Relaxed structures: Lu3Mo on amorphous ZrO2

The learned potential PET-MAD made the oxide and the electrode by melting and quenching. DFT then relaxed the atoms toward forces of 0.1 eV/Å.

A periodic stack of oxide and electrode (Lu35Mo11O84Zr42), relaxed in r2SCAN:
172
Lattice="10.5 0 0 0 10.5 0 0 0 25.2965" pbc="T T T"
Zr 3.291 2.449 0.111
Zr 0.932 5.804 0.328
Zr 9.277 9.174 0.616
O 7.98 7.478 0.748
Zr 9.929 2.199 0.87
Zr 6.642 0.891 1.004
O 0.12 0.233 1.207
O 3.195 0.371 1.181
O 5.148 2.565 1.178
O 0.319 4.066 1.174
O 0.103 7.558 1.227
O 4.87 7.991 1.203
O 7.895 2.646 1.445
O 4.732 5.439 1.744
Zr 6.598 4.273 1.767
O 7.556 9.665 1.761
O 2.586 2.772 2.035
O 1.96 5.824 2.228
Zr 6.754 7.787 2.31
O 2.415 8.615 2.287
Zr 1.659 10.478 2.546
Zr 3.664 6.99 2.715
O 7.462 5.795 2.752
O 5.735 0.774 2.929
O 10.44 2.248 3.011
Zr 4.249 2.313 3.229
Zr 1.188 3.948 3.203
Zr 0.73 7.377 3.275
O 5.874 3.607 3.641
O 10.313 5.478 3.578
O 0.202 9.389 3.553
O 5.261 7.341 3.786
O 2.758 0.863 4.037
O 8.358 0.5 4.1
O 7.72 8.062 4.12
O 3.05 3.879 4.278
O 2.423 7.158 4.475
Zr 8.573 6.054 4.626
Zr 6.465 0.524 4.88
Zr 9.45 2.092 4.901
O 8.547 3.992 5.147
O 10.14 7.447 5.075
O 4.882 1.863 5.249
Zr 9.23 9.301 5.15
O 0.663 3.344 5.311
O 4.933 9.657 5.284
O 6.635 5.8 5.607
Zr 6.266 3.767 5.678
Zr 5.976 7.842 5.724
Zr 3.392 0.29 5.915
O 10.151 0.486 5.966
O 7.414 1.978 6.088
O 7.333 9.593 6.178
Zr 2.596 3.768 6.252
O 1.976 9.453 6.433
Zr 2.215 7.384 6.534
O 1.523 5.453 6.744
O 4.58 4.102 6.799
O 4.17 7.357 6.806
O 2.518 1.837 6.963
Lu 10.02 4.502 6.983
Mo 7.577 6.225 7.573
Lu 0.441 10.363 7.824
Lu 7.772 1.924 8.226
Lu 7.565 9.008 8.254
Lu 5.005 7.137 8.841
Lu 5.105 3.895 8.926
Lu 2.778 1.801 9.103
Lu 10.037 7.112 9.253
Mo 7.784 4.809 9.478
Lu 10.236 2.756 10.017
Lu 2.336 8.778 10.246
Lu 5.452 0.462 10.325
Lu 2.423 5.167 10.6
Mo 7.576 7.193 10.618
Lu 8.852 10.056 10.984
Mo 7.176 2.877 11.285
Mo 4.207 2.817 11.392
Lu 9.269 5.18 11.916
Lu 5.649 5.312 12.026
Lu 1.732 0.839 12.1
Lu 5.04 8.352 12.055
Mo 9.061 1.92 12.447
Lu 0.281 7.988 12.737
Lu 1.005 3.495 13.365
Lu 6.609 0.375 13.7
Lu 2.889 6.414 13.982
Lu 7.857 7.418 13.973
Lu 4.189 2.889 14.167
Lu 7.814 3.637 14.232
Lu 3.244 9.794 14.462
Mo 5.266 7.706 14.801
Lu 9.798 0.511 14.911
Mo 0.043 5.572 14.866
Mo 1.717 1.758 15.63
Mo 10.097 3.454 16.144
Lu 0.156 7.993 16.307
Lu 5.403 5.359 16.444
Lu 2.2 4.44 16.809
Lu 8.399 5.459 16.91
Lu 4.316 1.232 17.008
Lu 7.346 2.296 17.049
Lu 6.689 8.969 17.034
Mo 1.725 10.376 17.057
Lu 3.344 8.109 17.171
O 6.898 4.045 18.217
O 10.111 7.514 18.29
O 5.479 0.013 18.489
Lu 9.954 0.952 18.538
O 4.717 5.372 18.598
O 1.94 4.51 18.998
O 3.685 1.993 19.072
Zr 0.178 5.663 19.075
O 8.534 5.712 19.129
O 6.972 8.397 19.138
O 7.827 1.708 19.221
O 1.538 0.289 19.275
Zr 6.627 6.391 19.349
Zr 0.85 8.667 19.39
Zr 5.187 3.439 19.474
O 3.099 8.383 19.503
Zr 3.603 10.397 19.708
O 0.003 2.592 19.788
Zr 8.56 3.653 19.835
Zr 3.186 6.179 19.832
Zr 7.086 10.39 19.884
O 9.32 9.806 19.956
Zr 1.955 2.621 20.211
O 6.609 4.573 20.644
O 5.083 6.939 20.638
O 3.567 4.094 20.803
O 10.109 4.986 20.941
O 5.648 2.258 21.201
O 5.257 9.968 21.183
O 2.854 0.953 21.478
O 0.608 8.396 21.589
O 8.533 2.963 21.825
O 2.732 6.416 21.773
Zr 9.192 9.13 21.938
O 7.605 0.058 21.971
O 7.599 7.768 22.076
Zr 5.512 8.068 22.147
O 1.418 3.091 22.247
Zr 6.22 3.934 22.579
O 10.161 0.378 22.67
Zr 5.036 1.042 22.772
Zr 2.89 4.53 22.776
Zr 9.838 4.48 22.901
O 7.851 5.14 22.911
O 3.768 8.697 23.036
O 4.844 5.387 23.061
Zr 1.917 7.761 23.076
Zr 1.554 0.902 23.187
Zr 8.48 1.486 23.213
O 4.213 2.925 23.344
O 1.179 5.647 23.486
O 6.589 2.147 23.7
O 3.458 0.744 24.043
O 9.198 8.53 24.003
Zr 7.866 6.794 24.134
O 5.887 7.496 24.095
O 1.634 9.522 24.148
O 9.559 2.926 24.223
O 9.595 5.746 24.597
O 1.364 1.998 24.869
O 5.574 10.394 24.857
O 3.019 4.538 24.957
O 2.79 7.21 24.986
Zr 4.676 6.071 25.085
O 8.499 0.631 25.16
O 6.551 5.149 25.214
Zr 3.675 9.385 25.19

A periodic stack of oxide and electrode (Lu35Mo11O84Zr42), relaxed in r2SCAN:
172
Lattice="10.5 0 0 0 10.5 0 0 0 24.8022" pbc="T T T"
O 6.405 9.541 0.032
Zr 7.636 0.772 0.286
Zr 7.691 5.278 0.255
Zr 4.592 10.45 0.295
Zr 10.076 2.956 0.544
Zr 2.787 3.554 0.511
O 3.43 1.612 0.653
Zr 9.662 8.587 1.006
O 1.037 4.54 1.082
O 8.14 2.629 1.279
O 3.651 6.44 1.395
O 0.636 6.989 1.559
Zr 2.413 8.221 1.626
O 6.003 0.925 1.739
O 8.823 0.017 1.844
O 9.163 4.835 1.793
O 0.819 9.553 1.824
O 0.523 2.144 2.037
O 6.55 4.878 2.009
O 3.959 9.648 2.118
O 8.494 7.637 2.296
O 3.596 3.542 2.411
Zr 4.153 1.518 2.715
Zr 4.691 5.258 2.75
Zr 0.419 5.476 2.984
Zr 0.195 0.547 3.085
Zr 8.025 3.821 3.183
O 2.314 0.771 3.411
O 6.419 9.321 3.367
O 2.686 7.958 3.6
Zr 7.306 0.622 3.655
O 6.372 2.607 3.678
O 5.37 6.907 3.754
O 9.031 1.869 3.923
O 2.189 5.402 3.971
Zr 7.623 7.845 4.041
Zr 4.537 8.899 4.096
O 9.762 4.3 4.297
O 8.769 9.664 4.343
O 0.055 6.943 4.391
O 4.704 0.538 4.593
O 7.578 5.688 4.619
O 4.635 4.481 4.73
O 0.518 0.317 5.149
O 1.411 2.767 5.091
Zr 2.601 0.857 5.423
Zr 1.929 7.24 5.391
Zr 5.525 2.471 5.59
O 7.082 1.098 5.734
Zr 10.058 2.359 5.748
Zr 2.676 4.23 5.654
O 5.783 8.188 5.756
O 3.234 9.226 5.753
Zr 5.761 5.999 5.862
Zr 9.394 5.809 5.951
O 8.494 7.725 5.985
Zr 9.66 9.45 6.206
O 3.644 2.491 6.444
O 1.02 5.484 6.444
O 3.591 6.238 6.377
O 6.231 4.089 6.64
O 0.835 8.393 6.65
O 9.269 3.837 6.911
O 9.444 0.843 7.12
Lu 4.694 8.986 7.381
Lu 7.419 0.669 7.873
Mo 8.357 7.28 8.141
Lu 7.492 4.324 8.314
Lu 0.431 4.464 8.412
Lu 3.36 2.179 8.589
Lu 3.512 6.016 8.6
Lu 0.682 7.907 8.716
Lu 0.135 1.05 9.105
Lu 6.146 7.353 9.968
Mo 8.242 2.079 10.293
Lu 8.659 9.193 10.37
Mo 2.434 4.202 10.52
Lu 3.326 9.481 10.629
Lu 8.992 5.911 10.704
Lu 5.798 1.03 10.842
Lu 5.101 4.261 11.089
Mo 2.651 1.896 11.388
Lu 0.135 3.151 11.688
Lu 1.573 6.745 11.921
Mo 0.94 10.375 11.86
Mo 9.13 0.719 12.213
Lu 7.647 3.435 12.533
Mo 7.586 6.527 13.03
Lu 6.656 9.26 12.982
Lu 4.608 6.888 13.218
Lu 4.002 0.866 13.602
Lu 2.922 4.083 13.635
Mo 2.333 9.025 13.626
Lu 9.804 8.701 13.903
Lu 9.806 5.355 14.229
Lu 0.619 1.382 14.487
Lu 7.377 1.261 14.681
Mo 2.168 6.947 14.923
Lu 6.212 4.478 15.024
Mo 7.268 7.29 15.168
Lu 4.781 8.847 15.866
Mo 4.08 5.898 16.087
Lu 1.927 3.982 16.66
Lu 1.679 9.45 16.653
Lu 8.991 3.292 16.778
Lu 4.489 1.77 16.919
Lu 8.694 9.915 16.971
Lu 9.646 6.759 17.258
O 3.819 10.194 17.446
O 0.058 4.705 17.463
O 2.748 2.517 18.082
Lu 6.025 5.008 18.224
O 2.035 8.23 18.418
Zr 3.114 6.465 18.624
O 7.413 0.094 18.653
O 5.461 2.74 18.704
O 8.546 8.257 18.663
O 9.389 2.697 18.849
Zr 6.408 8.74 18.823
Lu 0.832 1.504 18.949
Zr 7.393 1.957 19.246
Zr 3.241 9.781 19.431
O 0.005 6.668 19.452
O 6.685 6.68 19.466
O 4.403 7.93 19.546
Zr 10.36 4.496 19.552
Zr 0.261 8.84 19.56
O 2.006 4.757 19.739
Zr 3.772 3.121 19.852
O 4.49 5.176 19.914
O 5.179 10.287 20.038
O 10.12 0.235 20.176
O 2.608 1.29 20.358
Zr 8.57 6.878 20.389
O 8.759 4.833 20.916
O 1.932 9.063 20.863
Zr 5.356 6.922 21.144
O 8.168 1.841 21.227
O 5.356 2.254 21.26
O 0.344 2.876 21.325
O 9.463 8.527 21.393
Zr 2.488 5.356 21.775
Zr 9.297 0.024 22.015
Zr 5.478 0.248 21.968
O 3.217 3.379 22.041
O 7.27 6.848 22.004
O 0.624 5.775 22.231
O 7.318 10.003 22.216
Zr 1.805 1.784 22.304
Zr 8.979 3.377 22.267
O 3.177 7.221 22.29
O 4.853 5.417 22.483
O 5.35 8.429 22.591
O 0.78 0.089 22.774
O 3.529 0.178 22.92
Zr 2.189 9.001 22.864
Zr 5.358 3.393 23.022
O 7.195 4.056 23.396
Zr 7.317 8.247 23.487
O 5.846 1.435 23.795
O 9.08 1.738 23.774
O 9.557 4.496 24.02
O 2.487 5.39 23.976
O 1.306 2.659 24.075
Zr 4.276 6.587 24.159
O 0.923 8.071 24.175
O 8.871 9.592 24.165
Zr 0.493 6.016 24.264
O 8.896 6.942 24.522
O 6.266 6.682 24.629
O 3.498 8.586 24.625
O 4.622 4.207 24.732

A periodic stack of oxide and electrode (Lu35Mo11O84Zr42), relaxed in r2SCAN:
172
Lattice="10.5 0 0 0 10.5 0 0 0 25.127" pbc="T T T"
Zr 7.791 2.545 0.117
O 5.286 2.637 0.157
Zr 3.867 4.285 0.333
O 9.057 4.315 0.471
O 1.607 7.936 0.469
Zr 6.852 9.615 0.508
O 0.495 1.055 0.658
O 2.081 5.255 0.679
O 5.413 5.613 0.729
O 8.117 0.595 0.917
O 2.64 10.264 0.978
O 9.963 9.106 1.345
O 5.408 0.295 1.46
O 7.779 6.257 1.889
O 7.16 3.229 1.979
O 0.653 3.304 2.006
O 4.462 8.331 1.971
Zr 2.258 1.681 2.078
Zr 9.732 0.59 2.256
O 3.423 3.594 2.337
Zr 2.341 8.617 2.313
O 6.99 8.621 2.339
Zr 5.34 2.211 2.43
O 10.297 5.957 2.44
Zr 5.81 6.803 2.488
Zr 9.07 3.901 2.637
Zr 9.225 7.725 2.713
Zr 1.597 5.022 2.876
O 2.727 6.714 3.045
O 1.272 0.032 3.052
Zr 5.285 9.738 3.389
O 3.838 0.992 3.492
O 6.598 0.915 3.558
O 9.252 1.952 3.829
O 0.717 8.128 3.803
O 9.075 9.732 3.799
O 5.193 3.308 4.244
O 3.347 9.068 4.195
O 1.784 2.258 4.307
O 5.934 5.97 4.32
O 0.061 4.324 4.417
O 8.056 4.356 4.446
O 2.547 5.045 4.808
O 8.709 7.339 4.753
Zr 2.302 0.226 4.93
Zr 7.957 0.607 5.001
Zr 3.389 3.269 5.107
Zr 2.515 7.213 5.193
O 6.071 9.689 5.401
Zr 6.423 4.277 5.505
Zr 10.228 8.838 5.541
O 0.304 0.401 5.607
Zr 0.03 2.508 5.553
Zr 6.34 7.623 5.649
Zr 9.431 5.553 5.695
O 0.591 6.776 6.034
O 4.397 7.174 6.086
O 6.779 2.046 6.193
O 1.855 9.061 6.214
O 3.569 1.35 6.29
O 8.51 9.641 6.446
O 7.434 5.893 6.604
O 4.379 4.117 6.743
O 9.323 3.699 6.844
Lu 5.399 0.478 7.035
O 1.501 2.925 6.968
Lu 4.127 6.032 7.91
Lu 7.703 2.608 8.046
Lu 3.322 2.792 8.245
Mo 0.97 6.46 8.16
Lu 2.116 9.123 8.343
Lu 8.656 10.003 8.515
Lu 0.236 3.683 8.586
Lu 7.947 6.21 8.666
Mo 6.254 0.874 9.826
Mo -0.001 7.837 9.838
Lu 5.487 8.492 9.765
Mo 2.357 5.252 10.114
Lu 5.592 4.076 10.437
Lu 3.756 0.325 10.789
Mo 2.436 7.606 11.078
Lu 8.341 2.057 11.335
Lu 10.03 5.339 11.314
Lu 8.304 8.492 11.385
Lu 2.182 2.892 11.537
Lu 0.685 10.371 11.477
Lu 6.116 10.372 12.744
Lu 5.304 6.917 12.806
Mo 2.992 8.922 13.091
Lu 2.373 5.569 13.333
Lu 5.083 2.969 13.512
Lu 0.131 7.801 13.511
Mo 3.235 0.76 13.687
Lu 10.373 2.882 13.786
Mo 8.907 10.223 13.802
Lu 7.844 4.858 13.881
Mo 7.749 8.03 13.983
Mo 2.515 2.975 14.724
Lu 0.848 0.106 14.943
Lu 7.751 1.553 15.512
Lu 5.546 9.037 15.629
Mo 7.341 6.596 15.855
Lu 4.504 5.097 16.037
Lu 0.22 5.644 16.108
Lu 4.128 1.496 16.56
Lu 2.403 8.405 16.56
Lu 8.909 8.952 16.715
Lu 0.307 2.357 17.032
Lu 8.169 4.349 17.716
O 1.264 6.781 17.664
O 4.34 5.051 18.225
Lu 5.904 6.945 18.202
O 2.349 9.599 18.461
O 4.694 1.564 18.683
O 9.718 8.669 18.83
O 6.704 3.381 18.903
Zr 4.418 9.691 18.904
O 0.804 1.787 19.077
Zr 2.802 6.378 19.136
Lu 7.145 1.3 19.247
Zr 0.571 10.252 19.167
Zr 10.34 6.634 19.356
Zr 4.84 3.518 19.567
O 4.338 7.675 19.719
O 8.967 5.047 19.774
Zr 10.367 3.357 20.08
Zr 7.948 8.751 20.079
O 6.148 9.856 20.083
O 1.18 5.009 20.212
O 6.784 6.809 20.252
O 1.565 7.655 20.309
O 8.836 0.312 20.359
O 3.794 5.382 20.733
O 3.692 10.246 20.939
O 3.637 2.862 21.122
O 1.143 10.25 21.131
O 9.183 7.327 21.183
O 6.316 1.642 21.264
O 6.058 4.398 21.295
O 8.796 3.095 21.431
Zr 5.235 6.634 21.534
Zr 7.939 5.119 21.561
O 1.146 2.663 21.697
Zr 2.498 1.168 21.833
Zr 2.373 4.431 21.998
Zr 2.297 8.535 21.959
Zr 5.498 10.222 22.145
O 7.47 9.403 22.161
O 4.413 8.27 22.319
Zr 8.604 1.087 22.394
Zr 5.632 2.952 22.812
O 2.383 6.489 22.768
O 6.99 6.497 22.837
O 4.312 1.329 22.994
Zr 8.899 8.152 23.088
O 0.593 8.216 23.239
O 4.037 4.267 23.385
O 2.312 10.301 23.465
O 6.998 1.372 23.59
O 1.002 4.439 23.567
O 9.541 10.099 23.573
O 7.158 4.089 23.759
O 9.459 2.23 23.913
O 9.468 6.286 23.916
O 5.419 9.806 24.212
Zr 1.053 6.381 24.294
O 7.732 7.962 24.828
Zr 0.806 9.725 24.813
Zr 7.647 5.803 24.948
Zr 4.045 0.76 25.018
Zr 0.392 3.068 25.047
O 2.52 2.457 25.095

A periodic stack of oxide and electrode (Lu35Mo11O84Zr42), relaxed in r2SCAN:
172
Lattice="10.5 0 0 0 10.5 0 0 0 24.73" pbc="T T T"
Zr 3.49 9.608 0.046
Zr 6.652 2.113 0.214
Zr 7.567 5.601 0.214
Zr 7.156 8.941 0.321
O 8.531 3.011 0.461
Zr 4.104 6.087 0.476
O 7.673 0.358 1.007
O 8.354 7.507 1.22
O 2.546 0.299 1.303
O 3.659 7.961 1.252
O 10.432 1.564 1.358
O 0.437 4.128 1.438
O 10.449 9.432 1.583
O 5.303 1.873 1.691
O 3.274 4.506 1.754
O 0.475 6.877 1.934
O 5.939 9.128 2.02
O 5.572 6.215 2.058
O 8.071 4.799 2.155
Zr 9.322 3.057 2.547
Zr 1.157 0.455 2.725
Zr 3.981 2.903 2.806
Zr 1.471 5.358 2.864
Zr 6.597 0.365 2.961
Zr 9.72 8.128 3.099
Zr 4.521 8.044 3.18
O 7.606 2.219 3.359
Zr 6.779 5.521 3.485
O 2.338 1.942 3.551
O 3.146 6.542 3.627
O 5.257 4.096 3.879
O 10.387 4.303 3.921
O 8.167 9.762 3.916
O 10.303 1.669 4.02
O 8.181 6.985 3.973
O 3.295 9.447 3.966
O 5.156 1.405 4.138
O 0.472 9.591 4.148
O 0.504 6.815 4.359
O 2.499 4.285 4.523
O 5.573 6.896 4.766
Zr 1.085 2.893 5.235
Zr 6.455 2.725 5.276
O 7.645 4.531 5.262
Zr 3.917 5.52 5.332
Zr 7.175 8.429 5.329
Zr 9.507 0.178 5.481
Zr 9.549 5.849 5.499
Zr 4.285 10.48 5.457
Zr 1.287 8.312 5.707
O 7.849 1.532 6.049
O 5.232 4.146 6.431
O 2.785 6.862 6.435
O 0.291 4.418 6.524
O 7.981 6.917 6.572
O 5.525 9.259 6.647
O 5.241 1.527 6.654
O 0.088 1.68 6.683
O 2.807 9.575 6.678
O 8.161 9.593 6.759
Lu 6.814 5.347 7.327
Lu 1.546 0.455 7.715
Lu 6.766 0.45 7.689
Lu 9.355 8.109 7.828
Lu 1.465 5.819 7.92
Lu 4.01 8.124 7.891
Lu 4.192 2.964 7.973
Lu 9.89 3.27 8.247
Mo 8.332 5.334 9.78
Mo 7.219 3.186 9.96
Mo 2.674 4.554 10.227
Lu 5.424 5.929 10.172
Lu 9.114 0.6 10.252
Mo 5.578 1.476 10.324
Lu 1.069 8.941 10.403
Lu 2.429 1.61 10.824
Mo 2.846 6.87 10.766
Lu 0.181 5.915 10.996
Lu 7.792 8.268 11.044
Lu 4.532 9.356 11.142
Lu 9.602 3.179 11.84
Mo 7.072 1.194 12.115
Lu 4.729 3.698 12.233
Lu 7.66 5.491 12.607
Mo 4.692 0.973 13.224
Lu 2.181 5.464 13.546
Lu 5.006 7.111 13.549
Lu 2.175 9.293 13.526
Lu 9.662 0.383 13.576
Lu 1.581 2.425 13.784
Lu 9.954 7.429 13.854
Lu 7.016 9.501 14.251
Lu 7.242 2.657 14.453
Mo 10.131 4.552 14.575
Mo 4.016 2.658 14.84
Mo 4.445 9.624 14.972
Lu 8.076 5.663 15.972
Lu 5.24 4.764 16.258
Lu 2.401 0.701 16.508
Mo 0.138 6.108 16.59
Lu 2.729 7.746 16.635
Lu 9.973 9.18 16.683
Lu 2.177 4.191 16.75
Lu 9.569 2.463 17
Lu 5.591 1.522 17.131
O 3.724 5.837 17.239
Lu 6.009 8.269 17.211
O 1.378 9.63 17.759
O 1.104 2.154 17.902
O 6.92 6.026 17.975
O 7.593 2.005 18.162
O 3.683 1.076 18.299
O 6.062 10.145 18.332
O 5.195 3.537 18.434
O 4.295 8.004 18.558
Zr 8.065 0.13 18.865
Zr 7.248 4.044 18.859
Zr 8.61 7.059 18.898
O 2.457 4.387 19.026
O 9.553 9.136 19.044
Zr 0.287 4.873 19.204
Zr 3.701 6.155 19.336
Zr 0.778 0.641 19.37
Zr 1.023 8.134 19.397
Zr 4.346 9.925 19.489
Zr 3.598 2.736 19.581
O 9.55 1.436 20.032
O 8.681 4.998 20.022
O 10.299 6.746 20.127
O 2.397 9.692 20.103
O 1.951 1.879 20.635
O 4.686 1.177 20.695
O 5.246 6.085 20.744
O 6.838 3.28 20.834
O 2.561 7.091 20.843
O 7.506 0.129 20.928
O 5.067 9.045 21.167
O 0.748 4.821 21.309
O 8.174 7.468 21.294
O 0.28 9.441 21.334
O 3.723 3.781 21.386
Zr 8.448 2.113 21.621
Zr 9.377 5.726 21.902
Zr 8.787 9.293 21.919
Zr 2.156 8.817 22.066
Zr 5.661 7.286 22.332
Zr 5.492 0.259 22.376
Zr 5.602 3.951 22.446
Zr 2.205 5.601 22.531
Zr 2.664 2.148 22.574
O 9.399 3.576 22.594
O 0.646 7.045 22.659
O 3.243 0.06 22.779
O 7.179 5.465 22.768
O 6.83 1.88 22.942
O 9.159 0.684 22.978
O 6.857 9.111 22.98
O 4.348 5.524 23.202
O 3.81 8.007 23.24
O 4.523 2.331 23.357
O 1.851 3.839 23.502
O 1.015 1.541 23.703
O 9.267 8.816 23.925
O 9.502 5.719 24.142
O 1.406 9.158 24.081
Zr 0.038 3.284 24.379
O 5.326 10.416 24.441
Zr 10.352 0.068 24.54
O 6.114 7.105 24.466
O 2.099 6.256 24.578
O 6.083 4.118 24.694
Zr 0.224 7.377 24.713

A periodic stack of oxide and electrode (Lu35Mo11O84Zr42), relaxed in r2SCAN:
172
Lattice="10.5 0 0 0 10.5 0 0 0 24.4162" pbc="T T T"
Zr 6.648 8.395 0.073
Zr 9.578 5.645 0.433
Zr 7.114 3.191 0.487
Zr 9.54 10.424 0.461
O 3.221 1.215 0.784
O 5.536 10.076 0.804
O 3.002 4.049 0.942
O 0.598 1.371 1.021
O 8.467 1.61 1.093
O 0.52 4.043 1.115
O 3.393 6.525 1.171
O 0.748 6.678 1.418
O 2.748 8.991 1.356
O 5.676 4.562 1.555
O 5.965 7.478 1.709
O 5.959 2.103 1.81
O 8.41 4.256 1.776
O 8.044 9.424 1.758
O 8.716 6.756 2.011
Zr 2.133 0.265 2.272
Zr 9.822 2.721 2.322
Zr 1.963 5.265 2.287
Zr 6.578 0.268 2.374
O 0.035 9.814 2.674
Zr 6.93 5.903 2.752
Zr 4.114 7.894 2.75
Zr 9.199 8.223 3.329
O 0.946 1.77 3.372
Zr 5.177 3.226 3.363
O 3.48 1.518 3.522
O 5.432 9.461 3.473
O 3.329 4.212 3.587
O 5.092 6.333 3.684
O 8.702 1.761 3.772
O 0.657 4.297 3.764
O 2.581 6.765 3.834
O 2.797 9.499 3.871
O 6.851 4.224 3.979
O 5.976 1.396 4.217
O 7.651 7.147 4.317
Zr 10.242 0.51 4.62
O 0.043 7.337 4.604
Zr 2.17 2.817 4.683
O 8.442 9.632 4.734
Zr 4.277 0.037 4.971
Zr 3.897 5.776 5.333
Zr 7.553 0.923 5.458
O 4.869 3.743 5.531
Zr 0.329 5.528 5.46
Zr 1.976 8.252 5.482
O 4.322 8.153 5.595
Zr 6.519 8.066 5.828
O 0.589 1.948 5.933
O 0.533 9.704 6.021
O 3.243 1.634 6.088
Zr 6.93 4.311 6.146
O 2.208 4.441 6.08
O 9.095 4.655 6.222
O 5.857 6.089 6.16
O 5.983 10.168 6.293
O 7.303 2.327 6.909
Lu 1.813 0.538 7.305
Lu 9.566 2.592 7.342
Lu 3.921 3.217 7.442
Lu 9.7 8.917 7.557
O 8.951 0.448 7.8
Lu 4.059 8.655 7.784
Lu 1.944 6.047 8.228
Lu 8.95 5.782 8.272
Mo 5.779 5.894 8.302
Lu 6.845 0.4 8.465
Mo 6.671 3.572 8.83
Mo 6.825 7.928 8.9
Mo 1.418 2.995 9.547
Mo 1.61 8.845 9.55
Lu 10.121 0.601 9.96
Lu 3.626 0.705 10.155
Lu 4.207 4.22 10.498
Lu 9.228 3.693 10.56
Lu 3.88 7.795 10.815
Lu 9.842 7.75 10.865
Lu 7.037 5.926 11.056
Lu 1.339 5.253 11.481
Lu 6.853 9.408 11.59
Lu 6.521 2.206 11.72
Mo 1.984 2.44 11.785
Lu 1.279 10.009 12.347
Mo 9.889 2.983 13.125
Lu 4.23 0.222 13.385
Lu 3.977 3.783 13.712
Mo 9.92 5.314 13.8
Lu 1.92 7.223 13.822
Lu 5.24 7.171 13.768
Lu 8.796 0.556 14.038
Lu 8.672 7.838 14.015
Lu 7.304 4.344 14.06
Mo 1.281 1.854 14.182
Mo 1.481 4.403 14.652
Mo 6.502 9.339 14.802
Lu 0.966 9.847 15.785
Lu 6.157 1.575 15.85
Lu 9.765 2.982 16.313
Lu 3.426 5.748 16.493
Lu 4.175 9.5 16.509
Lu 0.228 6.676 16.573
Lu 2.689 2.297 16.924
Lu 6.827 6.661 16.926
Lu 8.31 9.692 17.106
O 4.591 1.216 17.242
O 1.996 0.098 17.454
O 8.399 3.269 17.989
O 3.33 4.123 17.985
O 1.987 6.358 17.994
O 0.253 8.468 18.036
O 0.764 2.7 18.069
O 9.892 5.728 18.34
O 7.91 8.034 18.508
O 9.335 0.443 18.646
Zr 1.223 4.614 18.78
O 4.106 9.466 18.771
O 6.547 5.575 18.867
Zr 2.322 8.186 18.9
Zr 0.827 0.76 19.024
Zr 7.854 1.712 19.23
Zr 4.763 0.917 19.305
Zr 5.724 8.186 19.253
O 2.854 1.691 19.425
O 5.931 2.756 19.538
Zr 4.666 4.706 19.537
Zr 8.453 4.669 19.48
Zr 9.631 7.799 19.725
O 6.488 10.267 19.822
O 3.952 7.175 20.032
O 1.504 9.669 20.249
O 2.575 4.538 20.442
O 1.002 6.957 20.356
O 10.391 4.286 20.519
O 8.711 6.379 20.833
O 0.625 1.573 20.906
O 9.325 9.262 21.103
O 6.509 7.764 21.239
Zr 2.749 2.573 21.331
O 7.662 4.072 21.348
O 7.831 1.423 21.392
O 5.3 5.242 21.419
O 4.537 1.273 21.466
Zr 7.481 9.912 21.668
Zr 5.774 3.074 21.825
Zr 1.205 5.538 21.81
Zr 9.509 2.771 21.906
Zr 4.363 7.746 22.003
Zr 7.179 5.971 22.178
Zr 0.932 10.259 22.183
O 1.157 3.548 22.663
O 2.829 8.906 22.776
O 5.547 9.464 22.779
O 2.356 1.094 22.862
O 2.92 6.255 22.939
O 3.826 3.38 23.022
O 9.975 0.978 23.071
O 0.323 6.423 23.35
O 6.268 4.418 23.525
Zr 4.466 0.577 23.594
O 6.047 1.816 23.571
O 8.946 3.925 23.621
O 5.43 6.914 23.556
O 8.072 9.639 23.613
O 8.021 6.74 23.889
O 0.495 9.224 23.993
Zr 4.389 5.101 24.205
Zr 1.87 2.675 24.4
Zr 1.917 7.691 24.375
